Relaxed structures from a DFT study of an adlayer of Cp on Mo(111)

They can include metastable forms and reference structures, such as a clean host or a free molecule. Learned potentials proposed many of the starting structures, and made any amorphous part.

A slab (C25H25Mo108), relaxed in rev-vdW-DF2 with the first 54 atoms held:
158
Lattice="13.3588 0 0 -6.6794 11.5691 0 0 0 27.5" pbc="T T F"
Mo 0 2.571 6
Mo 4.453 2.571 6
Mo 8.906 2.571 6
Mo -2.226 6.427 6
Mo 2.227 6.427 6
Mo 6.679 6.427 6
Mo -4.453 10.284 6
Mo 0 10.284 6
Mo 4.453 10.284 6
Mo 2.227 1.286 6.909
Mo 6.679 1.286 6.909
Mo 11.132 1.286 6.909
Mo 0 5.142 6.909
Mo 4.453 5.142 6.909
Mo 8.906 5.142 6.909
Mo -2.226 8.998 6.909
Mo 2.226 8.998 6.909
Mo 6.679 8.998 6.909
Mo 0 0 7.818
Mo 4.453 0 7.818
Mo 8.906 0 7.818
Mo -2.227 3.856 7.818
Mo 2.226 3.856 7.818
Mo 6.679 3.856 7.818
Mo -4.453 7.713 7.818
Mo 0 7.713 7.818
Mo 4.453 7.713 7.818
Mo 0 2.571 8.727
Mo 4.453 2.571 8.727
Mo 8.906 2.571 8.727
Mo -2.226 6.427 8.727
Mo 2.227 6.427 8.727
Mo 6.679 6.427 8.727
Mo -4.453 10.284 8.727
Mo 0 10.284 8.727
Mo 4.453 10.284 8.727
Mo 2.227 1.286 9.636
Mo 6.679 1.286 9.636
Mo 11.132 1.286 9.636
Mo 0 5.142 9.636
Mo 4.453 5.142 9.636
Mo 8.906 5.142 9.636
Mo -2.226 8.998 9.636
Mo 2.226 8.998 9.636
Mo 6.679 8.998 9.636
Mo 0 0 10.545
Mo 4.453 0 10.545
Mo 8.906 0 10.545
Mo -2.227 3.856 10.545
Mo 2.226 3.856 10.545
Mo 6.679 3.856 10.545
Mo -4.453 7.713 10.545
Mo 0 7.713 10.545
Mo 4.453 7.713 10.545
Mo -0.002 2.567 11.47
Mo 4.453 2.575 11.498
Mo 8.899 2.565 11.49
Mo -2.238 6.42 11.451
Mo 2.233 6.426 11.461
Mo 6.674 6.418 11.469
Mo -4.454 10.305 11.47
Mo -0.004 10.291 11.454
Mo 4.468 10.279 11.46
Mo 0.002 5.144 12.313
Mo -2.223 8.995 12.332
Mo 2.253 1.308 12.422
Mo 6.679 1.295 12.414
Mo 11.127 1.291 12.394
Mo 4.455 5.114 12.415
Mo 8.901 5.141 12.378
Mo 2.231 8.994 12.354
Mo 6.692 8.99 12.377
Mo 2.243 11.542 13.241
Mo 0.008 0.017 13.302
Mo 4.459 -0.001 13.302
Mo 2.206 3.88 13.296
Mo 6.673 3.852 13.288
Mo 11.124 3.856 13.293
Mo -4.451 7.745 13.26
Mo -0.024 7.718 13.264
Mo 4.453 7.693 13.3
Mo -2.238 6.44 14.145
Mo 2.247 6.449 14.143
Mo -0.026 2.609 14.201
Mo 6.637 6.424 14.24
Mo -4.402 10.305 14.191
Mo -0.018 10.258 14.155
Mo 4.461 10.255 14.157
Mo 8.921 2.569 14.304
Mo 4.461 2.586 14.394
Mo -0.047 5.211 15.017
Mo 8.948 5.259 15.011
Mo 2.199 8.963 15.016
Mo 6.686 8.991 15.002
Mo 6.748 1.163 15.086
Mo 2.179 1.303 15.107
Mo 11.161 1.281 15.097
Mo -2.227 8.94 15.089
Mo 4.4 5.228 15.161
Mo 0.029 0.013 15.726
Mo 6.782 3.907 15.756
Mo -2.237 3.973 15.832
Mo 0.061 7.69 15.848
Mo 8.865 7.75 15.796
Mo 2.241 11.346 15.79
Mo 2.091 4.006 15.878
Mo -2.198 11.471 15.853
Mo 4.484 7.838 16.001
C 3.974 1.96 16.651
C 8.199 2.366 16.71
C 9.732 2.365 16.718
C 4.725 3.304 16.683
H 4.679 1.244 17.238
H 5.723 3.157 17.249
C 0.529 5.623 17.169
H 10.058 3.304 17.335
H 7.891 3.359 17.266
H 1.596 5.311 17.323
C -2.791 8.363 17.326
C 7.786 1.119 17.404
C 10.131 1.09 17.376
C 2.68 2.209 17.368
C 3.857 4.224 17.444
C -2.026 9.641 17.415
H -0.407 3.611 17.549
C -0.609 4.693 17.472
H -2.306 7.405 17.5
H 4.767 10.454 17.628
H -0.972 9.616 17.727
H 2.087 1.399 17.799
H 6.826 8.74 17.845
C 4.69 9.39 17.826
C 8.952 0.426 17.892
H 6.812 0.999 17.884
H 11.1 0.989 17.87
C 5.775 8.475 17.898
C -4.108 8.607 17.909
C 2.73 3.501 17.968
H 4.278 5.072 17.963
C 0.286 6.844 17.974
C 3.485 8.668 18.033
C -2.951 10.61 18.019
H 2.486 9.092 18.07
C 5.243 7.177 18.158
C 3.826 7.304 18.246
H 5.84 6.278 18.291
H 1.101 7.495 18.308
C -4.18 9.969 18.276
H 8.637 7.818 18.364
C -1.403 5.35 18.492
H 3.111 6.523 18.477
H -2.648 11.494 18.58
H 2.272 11.245 18.682
H 2.089 3.836 18.785
C -0.866 6.59 18.788
H -5.033 10.441 18.768
H -2.29 4.923 18.961
H -1.265 7.291 19.521

A slab (C30H30Mo108), relaxed in rev-vdW-DF2 with the first 54 atoms held:
168
Lattice="13.3588 0 0 -6.6794 11.5691 0 0 0 27.5" pbc="T T F"
Mo 0 2.571 6
Mo 4.453 2.571 6
Mo 8.906 2.571 6
Mo -2.226 6.427 6
Mo 2.227 6.427 6
Mo 6.679 6.427 6
Mo -4.453 10.284 6
Mo 0 10.284 6
Mo 4.453 10.284 6
Mo 2.227 1.286 6.909
Mo 6.679 1.286 6.909
Mo 11.132 1.286 6.909
Mo 0 5.142 6.909
Mo 4.453 5.142 6.909
Mo 8.906 5.142 6.909
Mo -2.226 8.998 6.909
Mo 2.226 8.998 6.909
Mo 6.679 8.998 6.909
Mo 0 0 7.818
Mo 4.453 0 7.818
Mo 8.906 0 7.818
Mo -2.227 3.856 7.818
Mo 2.226 3.856 7.818
Mo 6.679 3.856 7.818
Mo -4.453 7.713 7.818
Mo 0 7.713 7.818
Mo 4.453 7.713 7.818
Mo 0 2.571 8.727
Mo 4.453 2.571 8.727
Mo 8.906 2.571 8.727
Mo -2.226 6.427 8.727
Mo 2.227 6.427 8.727
Mo 6.679 6.427 8.727
Mo -4.453 10.284 8.727
Mo 0 10.284 8.727
Mo 4.453 10.284 8.727
Mo 2.227 1.286 9.636
Mo 6.679 1.286 9.636
Mo 11.132 1.286 9.636
Mo 0 5.142 9.636
Mo 4.453 5.142 9.636
Mo 8.906 5.142 9.636
Mo -2.226 8.998 9.636
Mo 2.226 8.998 9.636
Mo 6.679 8.998 9.636
Mo 0 0 10.545
Mo 4.453 0 10.545
Mo 8.906 0 10.545
Mo -2.227 3.856 10.545
Mo 2.226 3.856 10.545
Mo 6.679 3.856 10.545
Mo -4.453 7.713 10.545
Mo 0 7.713 10.545
Mo 4.453 7.713 10.545
Mo -0.002 10.287 11.446
Mo -0.002 2.573 11.47
Mo 4.452 2.576 11.495
Mo 8.904 2.562 11.486
Mo -2.243 6.423 11.451
Mo 2.232 6.424 11.461
Mo 6.676 6.425 11.471
Mo -4.457 10.297 11.47
Mo 4.464 10.278 11.463
Mo 0.003 5.145 12.317
Mo -2.233 8.994 12.311
Mo 2.25 1.306 12.415
Mo 6.681 1.296 12.398
Mo 11.133 1.286 12.397
Mo 4.451 5.118 12.415
Mo 8.909 5.145 12.375
Mo 2.236 8.988 12.35
Mo 6.688 9.004 12.391
Mo 2.247 11.543 13.237
Mo 0.016 0.019 13.286
Mo 4.455 0 13.282
Mo 11.123 3.85 13.293
Mo 2.205 3.872 13.293
Mo 6.679 3.852 13.281
Mo -0.025 7.711 13.255
Mo 4.455 7.699 13.301
Mo 8.884 7.747 13.289
Mo -2.217 6.44 14.149
Mo 2.23 6.446 14.144
Mo -0.014 10.256 14.105
Mo -0.027 2.587 14.183
Mo 6.632 6.423 14.236
Mo -4.433 10.336 14.2
Mo 4.481 10.272 14.17
Mo 8.919 2.574 14.296
Mo 4.476 2.587 14.379
Mo -0.058 5.217 15.035
Mo 8.96 5.263 15.003
Mo -2.25 8.948 15.02
Mo 2.175 8.951 15.014
Mo 6.732 1.155 15.081
Mo 2.21 1.288 15.126
Mo 11.175 1.251 15.105
Mo 4.404 5.217 15.149
Mo 6.684 9.035 15.053
Mo 6.798 3.932 15.746
Mo -2.246 3.966 15.822
Mo -4.447 7.745 15.777
Mo 2.2 11.335 15.768
Mo 0.031 0.066 15.91
Mo 2.08 3.986 15.855
Mo 0.036 7.748 15.9
Mo -2.075 11.461 15.889
Mo 4.465 7.808 15.966
C 4.029 1.957 16.646
C 9.721 2.348 16.688
C 8.193 2.387 16.679
C 4.758 3.304 16.669
H 5.751 3.188 17.249
H 7.912 3.393 17.234
C 0.504 5.673 17.198
C -1.595 9.355 17.157
C 10.081 1.051 17.323
H 4.674 1.234 17.28
C 2.729 2.187 17.335
H 10.077 3.26 17.328
H 1.558 5.327 17.329
C -2.822 8.494 17.326
C 7.743 1.158 17.378
H 0.209 1.99 17.396
C 3.866 4.222 17.405
C -0.665 4.753 17.427
H -0.569 8.947 17.407
H -2.685 7.407 17.474
H -0.438 3.693 17.613
H 4.774 10.405 17.616
H -5.347 11.067 17.654
H 11.044 0.909 17.814
H 2.194 1.381 17.836
C 5.772 8.413 17.814
H 6.828 8.677 17.768
C 4.688 9.338 17.776
C 8.891 0.43 17.857
H 6.783 1.103 17.891
C 2.745 3.49 17.922
H 4.273 5.071 17.931
C 0.268 6.867 18.023
C 3.489 8.621 18.011
C -1.824 10.565 17.972
C -0.058 1.238 18.146
C 5.24 7.12 18.095
H 2.493 9.052 18.072
H 5.84 6.222 18.222
C 3.826 7.256 18.216
C -3.685 9.22 18.238
C -6.21 11.467 18.226
C -1.498 5.431 18.419
H 1.088 7.467 18.428
H 3.111 6.481 18.471
H -0.995 11.074 18.471
H -4.623 8.835 18.639
C -3.114 10.426 18.595
H 2.103 3.8 18.749
H 2.204 11.257 18.656
H -2.418 5.02 18.837
C -0.945 6.642 18.764
C -0.796 1.48 19.319
H -3.553 11.148 19.283
H -1.361 7.343 19.488
C 6.733 10.93 19.475
H -1.313 2.407 19.566
H 6.954 9.933 19.851
C 12.638 0.325 20.133
H 12.157 0.198 21.102

A slab (C30H30Mo108), relaxed in rev-vdW-DF2 with the first 54 atoms held:
168
Lattice="13.3588 0 0 -6.6794 11.5691 0 0 0 27.5" pbc="T T F"
Mo 0 2.571 6
Mo 4.453 2.571 6
Mo 8.906 2.571 6
Mo -2.226 6.427 6
Mo 2.227 6.427 6
Mo 6.679 6.427 6
Mo -4.453 10.284 6
Mo 0 10.284 6
Mo 4.453 10.284 6
Mo 2.227 1.286 6.909
Mo 6.679 1.286 6.909
Mo 11.132 1.286 6.909
Mo 0 5.142 6.909
Mo 4.453 5.142 6.909
Mo 8.906 5.142 6.909
Mo -2.226 8.998 6.909
Mo 2.226 8.998 6.909
Mo 6.679 8.998 6.909
Mo 0 0 7.818
Mo 4.453 0 7.818
Mo 8.906 0 7.818
Mo -2.227 3.856 7.818
Mo 2.226 3.856 7.818
Mo 6.679 3.856 7.818
Mo -4.453 7.713 7.818
Mo 0 7.713 7.818
Mo 4.453 7.713 7.818
Mo 0 2.571 8.727
Mo 4.453 2.571 8.727
Mo 8.906 2.571 8.727
Mo -2.226 6.427 8.727
Mo 2.227 6.427 8.727
Mo 6.679 6.427 8.727
Mo -4.453 10.284 8.727
Mo 0 10.284 8.727
Mo 4.453 10.284 8.727
Mo 2.227 1.286 9.636
Mo 6.679 1.286 9.636
Mo 11.132 1.286 9.636
Mo 0 5.142 9.636
Mo 4.453 5.142 9.636
Mo 8.906 5.142 9.636
Mo -2.226 8.998 9.636
Mo 2.226 8.998 9.636
Mo 6.679 8.998 9.636
Mo 0 0 10.545
Mo 4.453 0 10.545
Mo 8.906 0 10.545
Mo -2.227 3.856 10.545
Mo 2.226 3.856 10.545
Mo 6.679 3.856 10.545
Mo -4.453 7.713 10.545
Mo 0 7.713 10.545
Mo 4.453 7.713 10.545
Mo -0.002 2.565 11.479
Mo 4.451 2.565 11.479
Mo 8.904 2.565 11.479
Mo -2.228 6.426 11.464
Mo 2.225 6.426 11.464
Mo 6.678 6.426 11.464
Mo -4.453 10.295 11.474
Mo 0 10.295 11.474
Mo 4.453 10.295 11.474
Mo -0.001 5.132 12.332
Mo 4.452 5.132 12.332
Mo 8.905 5.132 12.332
Mo 2.218 1.294 12.377
Mo 6.671 1.294 12.377
Mo 11.124 1.294 12.377
Mo -2.221 9.004 12.387
Mo 2.232 9.004 12.387
Mo 6.684 9.004 12.387
Mo 0.005 0.025 13.323
Mo 4.458 0.026 13.323
Mo 8.912 0.025 13.323
Mo -2.226 3.855 13.306
Mo 2.227 3.855 13.306
Mo 6.68 3.855 13.306
Mo -4.449 7.703 13.282
Mo 0.004 7.703 13.282
Mo 4.457 7.703 13.283
Mo -0.014 2.565 14.198
Mo 4.439 2.565 14.198
Mo 8.892 2.565 14.198
Mo -2.216 6.41 14.164
Mo 2.237 6.41 14.164
Mo 6.69 6.41 14.164
Mo -4.446 10.3 14.182
Mo 0.007 10.3 14.182
Mo 4.46 10.3 14.182
Mo -2.212 8.984 15.006
Mo 2.241 8.983 15.006
Mo 6.693 8.983 15.006
Mo 2.232 1.308 15.11
Mo 6.685 1.308 15.11
Mo 11.138 1.308 15.11
Mo 0.018 5.144 15.056
Mo 4.471 5.144 15.056
Mo 8.925 5.144 15.056
Mo -4.444 7.695 15.758
Mo 0.009 7.695 15.758
Mo 4.462 7.694 15.758
Mo 2.159 3.878 15.898
Mo 6.612 3.877 15.898
Mo 11.065 3.878 15.899
Mo -2.313 11.519 15.936
Mo 2.14 11.518 15.936
Mo 6.593 11.519 15.935
H 1.951 1.193 17.259
H 6.408 1.199 17.262
H 10.86 1.196 17.261
C 0.08 4.543 17.262
C 4.533 4.542 17.262
C 8.987 4.543 17.263
H -4.535 10.041 17.274
H -0.087 10.046 17.271
H 4.369 10.043 17.272
H -0.77 3.84 17.44
H 3.682 3.841 17.44
H 8.139 3.839 17.44
C -0.135 6.01 17.386
C 4.322 6.009 17.388
C 8.77 6.01 17.385
H -1.165 6.407 17.433
H 3.293 6.409 17.436
H 7.74 6.405 17.433
C 2.871 0.595 17.453
C 7.326 0.597 17.455
C 11.779 0.596 17.454
C -3.753 10.727 17.587
C 0.697 10.729 17.586
C 5.152 10.728 17.587
C 1.288 4.241 18.048
C 5.741 4.235 18.047
C 10.195 4.243 18.049
C -0.42 1.118 18.117
C 4.029 1.12 18.116
C 8.488 1.116 18.117
H -0.201 2.167 18.271
H 4.246 2.17 18.27
H 8.71 2.165 18.272
C -3.582 6.5 18.3
C 0.873 6.499 18.3
C 5.331 6.493 18.305
C -2.553 10.399 18.258
C 1.896 10.395 18.255
C 6.351 10.397 18.257
H 5.947 3.248 18.478
H 1.496 3.256 18.482
H 10.404 3.258 18.484
H -2.204 9.395 18.49
H 2.241 9.389 18.484
H 6.698 9.392 18.488
C 0.315 0.032 18.628
C 4.767 0.036 18.628
C 9.222 0.028 18.626
C 6.149 5.444 18.697
C -2.76 5.456 18.695
C 1.693 5.453 18.695
H -3.519 7.527 18.666
H 0.937 7.525 18.666
H 5.399 7.518 18.672
H 1.232 0.101 19.203
H 5.684 0.108 19.203
H 10.139 0.095 19.2
H -1.931 5.532 19.398
H 2.523 5.527 19.397
H 6.979 5.515 19.398

A slab (C30H30Mo108), relaxed in rev-vdW-DF2 with the first 54 atoms held:
168
Lattice="13.3588 0 0 -6.6794 11.5691 0 0 0 27.5" pbc="T T F"
Mo 0 2.571 6
Mo 4.453 2.571 6
Mo 8.906 2.571 6
Mo -2.226 6.427 6
Mo 2.227 6.427 6
Mo 6.679 6.427 6
Mo -4.453 10.284 6
Mo 0 10.284 6
Mo 4.453 10.284 6
Mo 2.227 1.286 6.909
Mo 6.679 1.286 6.909
Mo 11.132 1.286 6.909
Mo 0 5.142 6.909
Mo 4.453 5.142 6.909
Mo 8.906 5.142 6.909
Mo -2.226 8.998 6.909
Mo 2.226 8.998 6.909
Mo 6.679 8.998 6.909
Mo 0 0 7.818
Mo 4.453 0 7.818
Mo 8.906 0 7.818
Mo -2.227 3.856 7.818
Mo 2.226 3.856 7.818
Mo 6.679 3.856 7.818
Mo -4.453 7.713 7.818
Mo 0 7.713 7.818
Mo 4.453 7.713 7.818
Mo 0 2.571 8.727
Mo 4.453 2.571 8.727
Mo 8.906 2.571 8.727
Mo -2.226 6.427 8.727
Mo 2.227 6.427 8.727
Mo 6.679 6.427 8.727
Mo -4.453 10.284 8.727
Mo 0 10.284 8.727
Mo 4.453 10.284 8.727
Mo 2.227 1.286 9.636
Mo 6.679 1.286 9.636
Mo 11.132 1.286 9.636
Mo 0 5.142 9.636
Mo 4.453 5.142 9.636
Mo 8.906 5.142 9.636
Mo -2.226 8.998 9.636
Mo 2.226 8.998 9.636
Mo 6.679 8.998 9.636
Mo 0 0 10.545
Mo 4.453 0 10.545
Mo 8.906 0 10.545
Mo -2.227 3.856 10.545
Mo 2.226 3.856 10.545
Mo 6.679 3.856 10.545
Mo -4.453 7.713 10.545
Mo 0 7.713 10.545
Mo 4.453 7.713 10.545
Mo 0.006 2.575 11.457
Mo 4.455 2.572 11.464
Mo 8.893 2.577 11.49
Mo -2.219 6.436 11.477
Mo 2.227 6.431 11.479
Mo 6.68 6.429 11.473
Mo -4.456 10.275 11.451
Mo -0.002 10.281 11.48
Mo 4.434 10.281 11.464
Mo 2.234 1.283 12.325
Mo 4.445 5.15 12.341
Mo -2.206 8.995 12.344
Mo 6.684 1.285 12.401
Mo 11.112 1.284 12.395
Mo 0.019 5.134 12.351
Mo 8.907 5.135 12.405
Mo 2.213 8.987 12.38
Mo 6.66 8.994 12.363
Mo -2.211 3.865 13.243
Mo -0.002 0.006 13.263
Mo 2.244 3.854 13.315
Mo 6.642 3.885 13.292
Mo -4.432 7.731 13.301
Mo 4.442 7.714 13.313
Mo -2.263 11.56 13.282
Mo 2.206 11.565 13.298
Mo 0.021 7.723 13.37
Mo -4.465 10.293 14.124
Mo 0.014 2.537 14.152
Mo 4.456 2.567 14.159
Mo -2.188 6.448 14.188
Mo 2.226 6.432 14.222
Mo 6.7 6.392 14.191
Mo -0.011 10.257 14.233
Mo 4.418 10.305 14.19
Mo 8.872 2.594 14.317
Mo 6.656 9.015 14.99
Mo 6.559 1.24 15.055
Mo 2.189 1.28 15.072
Mo 11.189 1.254 15.07
Mo 0.042 5.098 15.06
Mo 4.389 5.194 15.112
Mo 8.925 5.238 15.074
Mo -2.213 9.025 15.079
Mo 2.257 8.968 15.167
Mo 8.812 0.012 15.835
Mo -2.113 3.909 15.755
Mo 4.524 7.772 15.823
Mo 8.826 7.765 15.756
Mo 6.644 11.52 15.837
Mo 2.271 3.723 15.864
Mo 6.637 3.808 15.914
Mo -2.273 11.537 15.856
Mo 0.011 7.518 16.003
C 9.463 2.044 16.579
C 8.724 3.386 16.614
H -1.689 8.797 16.998
H 8.682 1.355 17.139
H 7.732 3.029 17.174
H -0.199 4.658 17.152
C 1.842 0.504 17.263
C 10.724 2.261 17.327
C 4.158 4.461 17.254
C 4.77 5.84 17.278
C 2.321 1.901 17.425
C 9.586 4.303 17.396
C -0.143 5.758 17.414
C 3.106 8.723 17.435
C -2.384 9.633 17.36
H -4.158 11.222 17.354
C 2.105 9.827 17.468
H 11.319 1.443 17.718
H 3.369 2.012 17.709
H 3.148 4.39 17.737
H -2.295 6.381 17.662
H 1.061 9.623 17.708
C 5.187 3.545 17.794
C 6.145 5.638 17.775
H 2.048 5.949 17.84
H 4.182 6.588 17.842
H 2.757 7.751 17.767
H -0.701 11.095 17.778
C 10.721 3.577 17.9
H 9.213 5.22 17.855
H 6.849 6.453 17.944
C -1.248 6.56 17.882
C 0.571 0.396 17.972
C 1.046 6.342 17.974
C 4.33 9.26 18.012
C -1.714 10.749 18.025
H 5.008 2.529 18.138
H -4.121 8.377 18.119
C 2.772 10.95 18.094
C 1.299 2.575 18.221
C 6.296 4.326 18.228
C -3.461 9.248 18.241
H 5.217 8.681 18.285
C 4.117 10.586 18.374
H 6.923 11.017 18.417
C 0.286 1.685 18.53
H 1.371 3.583 18.635
H 8.928 0.153 18.66
H -1.947 3.94 18.661
C -0.73 7.566 18.728
H 7.135 3.96 18.82
C 0.668 7.428 18.788
H 4.828 11.214 18.906
H -0.573 1.921 19.157
H -1.308 8.325 19.249
C -2.412 11.027 19.219
C -3.479 10.106 19.345
H 1.336 8.065 19.36
H 4.514 0.245 19.93
H -4.205 10.085 20.157

A slab (C30H30Mo108), relaxed in rev-vdW-DF2 with the first 54 atoms held:
168
Lattice="13.3588 0 0 -6.6794 11.5691 0 0 0 27.5" pbc="T T F"
Mo 0 2.571 6
Mo 4.453 2.571 6
Mo 8.906 2.571 6
Mo -2.226 6.427 6
Mo 2.227 6.427 6
Mo 6.679 6.427 6
Mo -4.453 10.284 6
Mo 0 10.284 6
Mo 4.453 10.284 6
Mo 2.227 1.286 6.909
Mo 6.679 1.286 6.909
Mo 11.132 1.286 6.909
Mo 0 5.142 6.909
Mo 4.453 5.142 6.909
Mo 8.906 5.142 6.909
Mo -2.226 8.998 6.909
Mo 2.226 8.998 6.909
Mo 6.679 8.998 6.909
Mo 0 0 7.818
Mo 4.453 0 7.818
Mo 8.906 0 7.818
Mo -2.227 3.856 7.818
Mo 2.226 3.856 7.818
Mo 6.679 3.856 7.818
Mo -4.453 7.713 7.818
Mo 0 7.713 7.818
Mo 4.453 7.713 7.818
Mo 0 2.571 8.727
Mo 4.453 2.571 8.727
Mo 8.906 2.571 8.727
Mo -2.226 6.427 8.727
Mo 2.227 6.427 8.727
Mo 6.679 6.427 8.727
Mo -4.453 10.284 8.727
Mo 0 10.284 8.727
Mo 4.453 10.284 8.727
Mo 2.227 1.286 9.636
Mo 6.679 1.286 9.636
Mo 11.132 1.286 9.636
Mo 0 5.142 9.636
Mo 4.453 5.142 9.636
Mo 8.906 5.142 9.636
Mo -2.226 8.998 9.636
Mo 2.226 8.998 9.636
Mo 6.679 8.998 9.636
Mo 0 0 10.545
Mo 4.453 0 10.545
Mo 8.906 0 10.545
Mo -2.227 3.856 10.545
Mo 2.226 3.856 10.545
Mo 6.679 3.856 10.545
Mo -4.453 7.713 10.545
Mo 0 7.713 10.545
Mo 4.453 7.713 10.545
Mo -2.24 6.426 11.448
Mo 0.006 10.289 11.45
Mo 0.003 2.57 11.472
Mo 4.448 2.572 11.496
Mo 8.906 2.568 11.451
Mo 2.238 6.425 11.466
Mo 6.676 6.425 11.477
Mo -4.462 10.291 11.48
Mo 4.463 10.277 11.472
Mo 0.001 5.148 12.321
Mo -2.233 8.995 12.31
Mo 2.244 1.299 12.418
Mo 6.664 1.295 12.383
Mo 11.15 1.279 12.384
Mo 4.462 5.117 12.425
Mo 8.906 5.157 12.369
Mo 2.241 8.986 12.368
Mo 6.687 8.999 12.404
Mo -0.018 7.712 13.249
Mo -0.005 0.021 13.312
Mo -2.226 3.863 13.274
Mo 2.212 3.872 13.293
Mo 6.681 3.861 13.293
Mo 4.468 7.692 13.312
Mo 8.885 7.722 13.309
Mo -2.226 11.563 13.29
Mo 2.258 11.554 13.251
Mo 8.928 2.562 14.107
Mo -2.225 6.457 14.142
Mo -0.008 10.261 14.111
Mo -0.031 2.582 14.177
Mo 2.24 6.448 14.152
Mo -4.443 10.33 14.212
Mo 4.485 10.289 14.192
Mo 6.652 6.404 14.254
Mo 4.46 2.574 14.366
Mo -0.066 5.213 15.036
Mo 2.178 8.948 15.008
Mo -2.23 8.956 15.015
Mo 6.774 1.2 15.054
Mo 2.2 1.277 15.128
Mo 8.95 5.161 15.053
Mo 6.691 9.024 15.072
Mo 11.092 1.317 15.161
Mo 4.466 5.166 15.152
Mo 2.186 11.518 15.728
Mo 6.874 3.739 15.843
Mo -2.253 3.912 15.783
Mo 2.08 3.984 15.835
Mo -4.416 7.746 15.782
Mo 0.004 0.062 15.923
Mo 0.052 7.757 15.896
Mo -2.042 11.466 15.879
Mo 4.464 7.808 15.956
C 3.989 1.94 16.64
C 4.748 3.282 16.66
C -1.538 9.342 17.143
C 0.57 5.682 17.192
H 4.648 1.226 17.276
C 2.695 2.193 17.346
C 10.256 2.616 17.323
H 5.704 3.097 17.259
C 9.054 3.554 17.318
H 1.647 5.405 17.268
C -2.761 8.482 17.32
C 9.725 1.218 17.372
C 3.862 4.22 17.386
C -0.542 4.704 17.416
H -0.51 8.932 17.399
C 8.261 1.283 17.503
H -0.115 1.781 17.479
H -2.626 7.392 17.45
C 7.85 2.71 17.557
H -0.272 3.655 17.584
H 4.851 10.422 17.621
H -5.239 11.074 17.597
H 2.132 1.405 17.847
C 5.785 8.394 17.802
H 6.848 8.624 17.758
C 4.731 9.352 17.764
C 2.737 3.5 17.915
H 4.267 5.072 17.91
H 10.273 0.503 18.004
H 9.128 4.442 17.951
C 0.285 6.86 18.019
C 3.508 8.671 17.989
C -1.759 10.552 17.959
H 10.963 2.826 18.139
C 5.214 7.118 18.085
H 2.526 9.135 18.061
H 7.759 0.584 18.186
C -0.273 0.919 18.15
H 5.79 6.207 18.225
C 3.804 7.293 18.203
C -3.612 9.202 18.245
C -6.101 11.329 18.243
C -1.423 5.347 18.385
H 1.073 7.497 18.43
H -0.928 11.098 18.414
H 7.277 2.987 18.459
H 3.072 6.535 18.461
H -4.547 8.811 18.643
C -3.037 10.409 18.599
H 2.094 3.837 18.73
C -0.927 6.582 18.741
H -2.317 4.893 18.811
C 12.318 0.968 19.344
H -3.47 11.132 19.289
H -1.382 7.261 19.462
C 6.986 10.7 19.477
H 11.608 1.743 19.623
H 7.436 9.783 19.85
C 6.001 11.446 20.147
H 5.565 11.197 21.113
